Relaxed surfaces of NbTa2B2 (P4/mbm)

Miller indices refer to the conventional cell with roughly a = 6.2 Å, c = 3.3 Å. A slab's termination, or an adsorbate's site, needn't be the most stable one. Unless it was free, the lattice is the bulk crystal's, which may come from another functional.

A (100) slab (12 B, 6 Nb and 12 Ta atoms), relaxed in r2SCAN:
30
Lattice="3.2794 0 0 0 6.1948 0 0 0 32.5926" pbc="T T F"
Ta 1.64 4.043 7.641
B 0 2.561 8.101
Nb 0 0.041 8.406
B 0 3.864 9.311
Ta 1.64 1.96 9.692
Ta 1.64 5.114 10.538
B 0 0.64 10.967
Nb 0 3.091 11.661
B 0 5.523 12.305
Ta 1.64 1.089 12.752
Ta 1.64 4.191 13.65
B 0 2.422 14.089
Nb 0 6.185 14.746
B 0 3.748 15.409
Ta 1.64 1.985 15.848
Ta 1.64 5.083 16.744
B 0 0.65 17.184
Nb 0 3.088 17.847
B 0 5.52 18.504
Ta 1.64 1.094 18.943
Ta 1.64 4.186 19.84
B 0 2.425 20.288
Nb 0 6.189 20.932
B 0 3.737 21.626
Ta 1.64 2.016 22.055
Ta 1.64 5.057 22.901
B 0 0.767 23.282
Nb 0 3.138 24.186
B 0 5.658 24.491
Ta 1.64 0.945 24.952

A (201) slab (20 B, 10 Nb and 20 Ta atoms), relaxed in r2SCAN:
50
Lattice="6.1948 0 0 0 9.0219 0 0 0 24.8694" pbc="T T F"
B 5.506 0.705 7.587
B 3.786 5.216 7.587
Ta 4.319 2.793 7.746
Ta 4.973 7.304 7.746
Nb 3.116 0.247 7.818
Nb 6.177 4.758 7.818
Ta 1.037 2.171 8.335
B 2.463 4.289 8.324
Ta 2.061 6.682 8.335
B 0.635 8.8 8.324
B 5.539 3.112 9.712
B 3.753 7.623 9.712
Ta 5.078 0.67 9.926
Ta 4.214 5.181 9.926
Nb 3.104 2.624 10.16
Nb 6.189 7.135 10.16
Ta 1.981 0.081 10.477
Ta 1.117 4.592 10.477
B 0.665 2.18 10.66
B 2.432 6.691 10.66
B 3.751 0.969 11.961
B 5.542 5.48 11.961
Ta 5.105 3.073 12.118
Ta 4.187 7.583 12.118
Nb 0 0.515 12.435
Nb 3.097 5.026 12.435
Ta 2.008 2.468 12.752
Ta 1.089 6.979 12.752
B 2.444 0.06 12.908
B 0.653 4.571 12.908
B 3.763 3.36 14.21
B 5.529 7.871 14.21
Ta 4.214 0.948 14.392
Ta 5.078 5.459 14.392
Nb 0.006 2.916 14.709
Nb 3.091 7.427 14.709
Ta 1.117 0.359 14.943
Ta 1.981 4.87 14.943
B 2.441 2.428 15.157
B 0.656 6.939 15.157
B 5.56 1.251 16.546
Ta 4.134 3.369 16.534
B 3.732 5.762 16.546
Ta 5.158 7.88 16.534
Nb 3.079 0.782 17.051
Ta 1.222 2.747 17.124
Nb 0.018 5.293 17.051
Ta 1.875 7.258 17.124
B 0.689 0.324 17.283
B 2.408 4.835 17.283

A (211) slab (40 B, 20 Nb and 40 Ta atoms), relaxed in r2SCAN:
100
Lattice="9.0219 0 0 -4.2536 13.1827 0 0 0 25.4816" pbc="T T F"
Nb 8.925 0.088 7.514
B 6.499 6.036 8.236
B -0.187 12.633 8.232
Ta -0.197 5.773 8.274
Ta 2.154 12.297 8.27
B 2.82 2.966 8.43
Nb 6.93 3.683 8.386
B 5.191 9.56 8.404
Nb 0.248 10.237 8.406
Ta 4.354 4.756 8.579
Ta -2.301 11.352 8.567
Ta 0.431 2.542 8.742
Ta 2.803 9.117 8.719
B 4.291 11.053 8.652
B 1.951 4.415 8.767
B 7.343 1.2 8.879
Ta 4.908 1.726 8.916
B 0.656 7.84 8.948
Ta -1.737 8.322 8.92
Nb 2.374 0.783 9.422
Nb 4.798 7.391 9.453
Ta 2.23 6.445 10.147
Ta 4.596 13.017 10.224
B 6.418 0.306 10.263
B -0.219 6.915 10.269
B 5.245 3.649 10.394
B -1.409 10.251 10.408
Nb 0.252 4.461 10.605
Ta 6.718 5.585 10.584
Nb 2.616 11.034 10.612
Ta 0.069 12.183 10.587
Ta 2.822 3.3 10.792
B 4.326 5.25 10.84
Ta 5.181 9.904 10.767
B -2.33 11.849 10.842
B 0.729 1.977 11.007
Ta 7.326 2.446 10.989
B 3.099 8.586 10.99
Ta 0.664 9.057 11.001
Nb 4.768 1.539 11.673
Nb -1.889 8.133 11.679
B -0.188 1.086 12.349
B 2.184 7.668 12.32
Ta 2.212 0.623 12.371
Ta 4.585 7.202 12.361
B -1.412 4.422 12.503
B 0.969 11.018 12.509
Nb 2.641 5.219 12.741
Ta 0.079 6.362 12.662
Nb 5.026 11.81 12.741
Ta 2.466 12.944 12.671
Ta 5.204 4.075 12.819
Ta -1.436 10.677 12.811
B 6.695 6.016 12.978
B 0.061 12.602 12.973
Ta 0.697 3.236 13.12
B 5.471 9.351 13.133
Ta 3.071 9.815 13.111
B 3.098 2.769 13.162
Nb 7.172 2.305 13.802
Nb 0.515 8.899 13.809
Ta 4.619 1.381 14.481
B 2.184 1.852 14.492
Ta -2.044 7.991 14.493
B 4.554 8.46 14.475
B 0.957 5.187 14.642
B 3.359 11.771 14.64
Ta 0.102 0.534 14.715
Ta 2.461 7.138 14.689
Ta -1.435 4.852 14.898
Nb 5.031 5.977 14.877
Ta 0.96 11.438 14.894
Nb -1.587 12.587 14.87
B 6.692 0.187 15.074
B 0.038 6.788 15.088
B 5.502 3.523 15.212
B -1.136 10.131 15.219
Ta 3.052 3.993 15.335
Ta 5.455 10.604 15.258
Nb 0.485 3.047 16.028
Nb 2.909 9.654 16.059
B 4.627 2.597 16.534
Ta 7.02 2.116 16.562
Ta 0.375 8.712 16.566
B -2.06 9.238 16.602
B 3.332 6.023 16.715
Ta 4.852 7.895 16.74
Ta 2.48 1.321 16.763
B -3.261 12.567 16.829
Ta 0.929 5.682 16.902
Ta 3.33 12.269 16.914
Nb 5.035 0.201 17.076
B 0.091 0.878 17.077
Nb -1.648 6.754 17.095
B 2.463 7.471 17.051
B -1.216 4.402 17.245
Ta 5.48 4.665 17.207
B 1.216 10.987 17.249
Ta -1.125 11.323 17.212
Nb 5.38 10.35 17.967

A (110) slab (12 B, 6 Nb and 12 Ta atoms), relaxed in r2SCAN with the first 10 atoms held:
30
Lattice="3.2794 0 0 0 8.7608 0 0 0 27.4175" pbc="T T F"
Ta 1.64 2.19 11.83
Nb 0 0 12.461
Nb 0 4.38 12.461
Ta 1.64 6.571 13.092
B 0 2.19 13.715
Ta 1.64 0.631 14.651
Ta 1.64 3.75 14.651
B 0 5.635 14.651
B 0 7.507 14.651
B 0 2.19 15.587
Ta 1.64 6.571 7.663
Nb 0 4.413 8
Nb 0 8.728 8
Ta 1.64 2.19 8.822
B 0 6.571 9.356
B 0 1.232 10.248
B 0 3.149 10.248
Ta 1.64 5.006 10.274
Ta 1.64 8.135 10.274
B 0 6.571 11.22
Ta 1.64 6.571 16.201
Nb 0 4.39 16.844
Nb 0 8.752 16.844
Ta 1.64 2.19 17.529
B 0 6.571 17.97
B 0 1.299 18.877
B 0 3.082 18.877
Ta 1.64 5.062 19.033
Ta 1.64 8.079 19.033
B 0 6.571 19.717

A (221) slab (24 B, 12 Nb and 24 Ta atoms), relaxed in r2SCAN with the first 22 atoms held:
60
Lattice="8.7608 0 0 4.3804 7.8871 0 0 0 25.4361" pbc="T T F"
B 2.19 2.325 10.701
Ta 6.571 4.035 11.093
B 5.635 1.805 11.479
B 7.507 1.805 11.479
Nb 4.38 5.749 11.479
Nb 8.761 5.749 11.479
Ta 10.951 7.462 11.865
B 2.19 1.285 12.257
Ta 3.75 3.169 12.39
Ta 9.391 3.169 12.39
B 10.951 5.052 12.522
Ta 6.571 6.762 12.914
Nb 4.38 0.589 13.3
Nb 8.761 0.589 13.3
B 5.635 4.532 13.3
B 7.507 4.532 13.3
Ta 6.571 2.302 13.687
B 10.951 4.012 14.079
Ta 3.75 5.896 14.211
Ta 9.391 5.896 14.211
B 10.951 7.779 14.343
Ta 2.19 1.602 14.735
Ta 10.951 6.385 7.652
Nb 4.381 0.309 7.834
Nb 8.761 0.309 7.834
B 3.045 4.28 7.976
B 10.096 4.28 7.976
Ta 2.19 2.025 8.37
B 6.571 3.75 8.747
Ta 4.959 5.607 8.749
Ta 8.182 5.607 8.749
B 6.571 7.452 8.809
Ta 6.571 1.286 9.336
Nb 4.391 3.023 9.524
Nb 8.75 3.023 9.524
B 9.99 6.97 9.672
B 11.911 6.97 9.672
Ta 10.951 4.734 10.157
B 6.571 6.432 10.4
Ta 0.631 0.43 10.541
Ta 3.749 0.43 10.541
Nb 4.372 3.328 15.121
Nb 8.77 3.328 15.121
B 5.618 7.245 15.149
B 7.523 7.245 15.149
Ta 6.571 5.046 15.469
B 10.951 6.723 15.879
B 6.571 2.695 16.028
Ta 5.001 0.752 16.081
Ta 8.14 0.752 16.081
Ta 10.951 4.323 16.439
B 1.301 2.121 16.902
B 3.079 2.121 16.902
Nb 4.326 6.026 17.071
Nb 8.815 6.026 17.071
Ta 6.571 7.75 17.191
B 6.571 1.727 17.514
Ta 5.123 3.427 17.703
Ta 8.018 3.427 17.703
B 6.571 5.352 17.834

A (301) slab (24 B, 12 Nb and 24 Ta atoms), relaxed in r2SCAN:
60
Lattice="6.1948 0 0 0 11.6261 0 0 0 25.6307" pbc="T T F"
B 3.738 8.506 7.699
Nb 6.133 8.394 7.978
Ta 2.272 10.189 8.092
Ta 4.312 6.332 8.228
B 5.518 4.268 8.451
B 2.376 7.888 8.566
Nb 3.119 3.86 8.776
Ta 1.021 5.842 8.921
Ta 4.975 1.948 9.062
B 3.755 11.465 9.314
B 0.629 3.508 9.371
Nb 0.009 11.079 9.605
Ta 2.034 1.423 9.748
Ta 4.227 9.115 9.917
B 5.54 7.034 10.084
B 2.42 10.738 10.345
Ta 1.102 8.667 10.535
Nb 3.095 6.643 10.623
Ta 5.07 4.681 10.764
B 3.739 2.622 10.943
B 0.66 6.32 11.19
Ta 1.976 4.218 11.417
Nb 6.183 2.227 11.473
Ta 4.199 0.264 11.602
B 5.551 9.823 11.826
B 2.431 1.888 12.052
Ta 1.097 11.427 12.311
Ta 5.1 7.471 12.448
Nb 3.096 9.449 12.385
B 3.747 5.371 12.705
B 0.649 9.104 12.925
Nb 6.194 5.025 13.245
Ta 2.002 7.003 13.183
Ta 4.194 3.047 13.319
B 5.528 0.96 13.579
B 2.453 4.652 13.804
Ta 1.102 2.585 14.029
Nb 3.086 0.621 14.157
Ta 5.073 10.257 14.214
B 3.758 8.154 14.441
B 0.641 0.227 14.688
Ta 1.972 9.793 14.866
Nb 6.193 7.832 15.008
Ta 4.199 5.808 15.096
B 5.518 3.736 15.285
B 2.442 7.441 15.547
Ta 1.13 5.36 15.713
Ta 5.131 1.425 15.883
Nb 3.106 3.396 16.026
B 0.658 3.01 16.316
B 3.726 10.967 16.259
Ta 1.877 0.901 16.569
Ta 4.118 8.633 16.71
Nb 0.022 10.615 16.855
B 5.473 6.586 17.065
B 2.42 10.207 17.18
Ta 1.214 8.143 17.403
Ta 5.37 4.285 17.539
Nb 3.036 6.081 17.652
B 0.641 5.969 17.932

A (111) slab (32 B, 16 Nb and 32 Ta atoms), relaxed in r2SCAN:
80
Lattice="8.7608 0 0 0 10.9439 0 0 0 25.4009" pbc="T T F"
B 5.73 5.874 7.676
B 7.411 5.874 7.676
Ta 2.19 2.545 8.005
Ta 6.571 7.943 8.004
B 6.571 10.383 8.137
B 2.19 4.853 8.164
Nb 4.457 3.943 8.618
Nb 8.685 3.943 8.618
Nb 0.062 9.454 8.644
Nb 4.318 9.454 8.644
Ta 0.58 6.639 8.782
Ta 3.8 6.639 8.782
Ta 5.068 1.148 8.858
Ta 8.073 1.148 8.858
B 2.19 8.373 9.474
B 6.571 2.858 9.57
Ta 2.19 10.882 9.739
Ta 6.571 5.36 9.807
B 1.224 2.201 10.046
B 3.156 2.201 10.046
B 5.622 7.673 10.087
B 7.52 7.673 10.087
Ta 2.19 4.403 10.498
Ta 6.571 9.877 10.502
B 2.19 6.894 10.62
B 6.571 1.401 10.684
Nb 0.008 0.42 11.376
Nb 4.372 0.42 11.376
Ta 5.018 3.152 11.395
Ta 8.123 3.152 11.395
Nb 4.382 5.894 11.374
Nb 8.759 5.894 11.374
Ta 0.641 8.634 11.359
Ta 3.739 8.634 11.359
B 2.19 10.368 12.128
B 6.571 4.882 12.181
Ta 2.19 1.932 12.298
Ta 6.571 7.388 12.328
B 1.244 4.146 12.695
B 3.137 4.146 12.695
B 5.624 9.611 12.706
B 7.517 9.611 12.706
Ta 6.571 0.882 13.103
Ta 2.19 6.37 13.072
B 2.19 8.876 13.22
B 6.571 3.39 13.273
Nb 4.388 2.394 14.025
Nb 8.753 2.394 14.025
Ta 5.022 5.123 14.042
Ta 8.119 5.123 14.042
Nb 0.002 7.864 14.027
Nb 4.379 7.864 14.027
Ta 0.638 10.606 14.006
Ta 3.743 10.606 14.006
B 2.19 1.413 14.717
B 6.571 6.863 14.781
Ta 2.19 3.881 14.899
Ta 6.571 9.355 14.903
B 1.241 6.085 15.314
B 3.139 6.085 15.314
B 5.605 0.613 15.354
B 7.536 0.613 15.354
Ta 2.19 8.398 15.594
Ta 6.571 2.876 15.662
B 2.19 10.9 15.831
B 6.571 5.385 15.927
Ta 0.688 1.666 16.543
Ta 3.693 1.666 16.543
Ta 4.961 7.119 16.619
Ta 8.18 7.119 16.619
Nb 4.443 4.304 16.757
Nb 8.699 4.304 16.757
Nb 0.076 9.814 16.783
Nb 4.304 9.814 16.783
B 6.571 8.905 17.237
B 2.19 3.375 17.264
Ta 6.571 0.269 17.396
Ta 2.19 5.815 17.396
B 1.35 7.884 17.724
B 3.031 7.884 17.724

A (210) slab (32 B, 16 Nb and 32 Ta atoms), relaxed in r2SCAN:
80
Lattice="3.2794 0 0 0 27.704 0 0 0 25.9816" pbc="T T F"
Nb 0 26.305 7.513
B 0 6.497 8.022
B 0 20.362 7.999
B 0 9.922 8.214
B 0 23.834 8.175
Ta 1.64 22.148 8.348
Ta 1.64 8.265 8.364
Nb 0 2.759 8.662
Nb 0 16.582 8.703
Ta 1.64 0.432 8.828
Ta 1.64 5.087 8.924
Ta 1.64 14.353 8.894
Ta 1.64 18.955 8.908
Ta 1.64 11.161 9.312
Ta 1.64 25.049 9.331
B 0 23.227 9.832
B 0 9.367 9.863
B 0 26.808 9.921
B 0 12.999 9.959
Nb 0 6.933 10.272
Nb 0 20.791 10.254
B 0 0.918 10.49
B 0 14.781 10.501
B 0 4.424 10.649
B 0 18.274 10.645
Ta 1.64 2.676 11.037
Ta 1.64 16.53 11.062
Ta 1.64 8.824 11.542
Ta 1.64 22.664 11.544
Nb 0 11.12 11.602
Nb 0 24.955 11.636
Ta 1.64 27.217 11.715
Ta 1.64 13.39 11.752
Ta 1.64 5.59 12.091
Ta 1.64 19.448 12.074
B 0 3.819 12.44
B 0 17.689 12.454
B 0 7.401 12.696
B 0 21.263 12.685
Nb 0 1.376 12.979
Nb 0 15.247 13.003
B 0 9.221 13.286
B 0 23.064 13.296
B 0 12.803 13.542
B 0 26.638 13.527
Ta 1.64 11.032 13.891
Ta 1.64 24.878 13.908
Ta 1.64 3.233 14.23
Ta 1.64 17.109 14.266
Nb 0 19.372 14.345
Nb 0 5.502 14.38
Ta 1.64 7.799 14.44
Ta 1.64 21.662 14.438
Ta 1.64 0.092 14.919
Ta 1.64 13.946 14.945
B 0 12.198 15.333
B 0 26.052 15.337
B 0 1.841 15.48
B 0 15.704 15.492
Nb 0 9.689 15.71
Nb 0 23.535 15.728
B 0 3.623 16.023
B 0 7.255 16.119
B 0 17.518 16.06
B 0 21.099 16.15
Ta 1.64 5.461 16.67
Ta 1.64 19.278 16.651
Ta 1.64 2.27 17.088
Ta 1.64 11.536 17.058
Ta 1.64 25.371 17.074
Ta 1.64 16.19 17.153
Nb 0 0.04 17.279
Nb 0 13.863 17.32
Ta 1.64 8.357 17.618
Ta 1.64 22.179 17.634
B 0 6.701 17.768
B 0 20.492 17.806
B 0 10.125 17.96
B 0 23.965 17.982
Nb 0 18.022 18.468

A (101) slab (16 B, 8 Nb and 16 Ta atoms), relaxed in r2SCAN with the first 16 atoms held:
40
Lattice="6.1948 0 0 0 7.0093 0 0 0 26.2871" pbc="T T F"
B 2.436 2.484 10.968
Ta 5.092 5.599 11.174
Ta 1.995 4.811 11.591
B 5.533 0.916 11.798
Nb 3.097 0.331 12.107
B 0.662 6.756 12.417
Ta 4.2 2.861 12.623
Ta 1.103 2.073 13.04
B 3.759 5.188 13.247
Nb 0 4.603 13.556
B 2.436 4.018 13.866
Ta 5.092 0.124 14.072
Ta 1.995 6.345 14.49
B 5.533 2.45 14.696
Nb 3.097 1.866 15.006
B 0.662 1.281 15.315
B 3.748 2.168 7.692
Nb 6.095 1.254 7.79
B 2.426 1.143 8.116
Ta 5.025 3.967 8.388
Ta 2.049 3.26 8.781
Nb 3.096 5.888 8.993
B 5.533 6.314 8.964
B 0.653 5.189 9.475
Ta 4.217 1.262 9.797
Ta 1.115 0.525 10.115
B 3.756 3.68 10.341
Nb 6.187 3.055 10.644
Ta 4.199 4.382 15.516
Ta 1.123 3.626 15.863
B 3.742 6.751 16.151
Nb 6.19 6.13 16.468
B 2.434 5.532 16.74
Ta 5.142 1.689 16.96
Ta 1.916 0.905 17.35
B 5.557 3.978 17.664
Nb 3.087 3.401 18.008
B 0.701 2.899 18.071
Ta 4.159 5.931 18.239
Ta 1.184 5.095 18.628

A (310) slab (24 B, 12 Nb and 24 Ta atoms), relaxed in r2SCAN:
60
Lattice="3.2794 0 0 0 19.5897 0 0 0 25.8167" pbc="T T F"
B 0 17.513 7.711
Ta 1.64 11.408 7.75
Ta 1.64 8.197 7.856
Nb 0 13.667 7.883
Nb 0 3.919 7.961
B 0 6.548 8.085
B 0 1.335 8.35
Ta 1.64 19.234 8.293
Ta 1.64 15.996 8.422
B 0 9.925 8.636
B 0 11.65 9.401
Ta 1.64 5.583 9.495
Ta 1.64 2.4 9.641
B 0 0.525 9.909
Nb 0 7.887 10.013
Nb 0 17.634 10.006
B 0 15.094 10.053
Ta 1.64 13.302 10.212
Ta 1.64 10.125 10.45
B 0 4.058 10.457
B 0 5.733 11.336
Ta 1.64 19.312 11.539
Ta 1.64 16.056 11.628
B 0 14.261 11.77
Nb 0 1.974 11.928
Nb 0 11.783 11.941
B 0 9.247 12.099
Ta 1.64 7.416 12.204
Ta 1.64 4.192 12.321
B 0 17.761 12.485
B 0 19.459 13.332
Ta 1.64 13.438 13.495
Ta 1.64 10.214 13.613
B 0 8.384 13.718
Nb 0 5.847 13.875
Nb 0 15.656 13.889
B 0 3.37 14.047
Ta 1.64 1.575 14.188
Ta 1.64 17.908 14.278
B 0 11.898 14.48
Ta 1.64 7.505 15.367
B 0 13.573 15.36
Ta 1.64 4.329 15.605
B 0 2.537 15.764
Nb 0 9.744 15.804
Nb 0 19.586 15.811
B 0 17.106 15.907
Ta 1.64 15.231 16.176
Ta 1.64 12.048 16.322
B 0 5.981 16.415
B 0 7.705 17.181
Ta 1.64 1.635 17.395
B 0 16.295 17.467
Ta 1.64 17.986 17.524
B 0 11.083 17.732
Nb 0 3.963 17.933
Nb 0 13.712 17.856
Ta 1.64 9.434 17.961
B 0 0.118 18.106
Ta 1.64 6.223 18.066
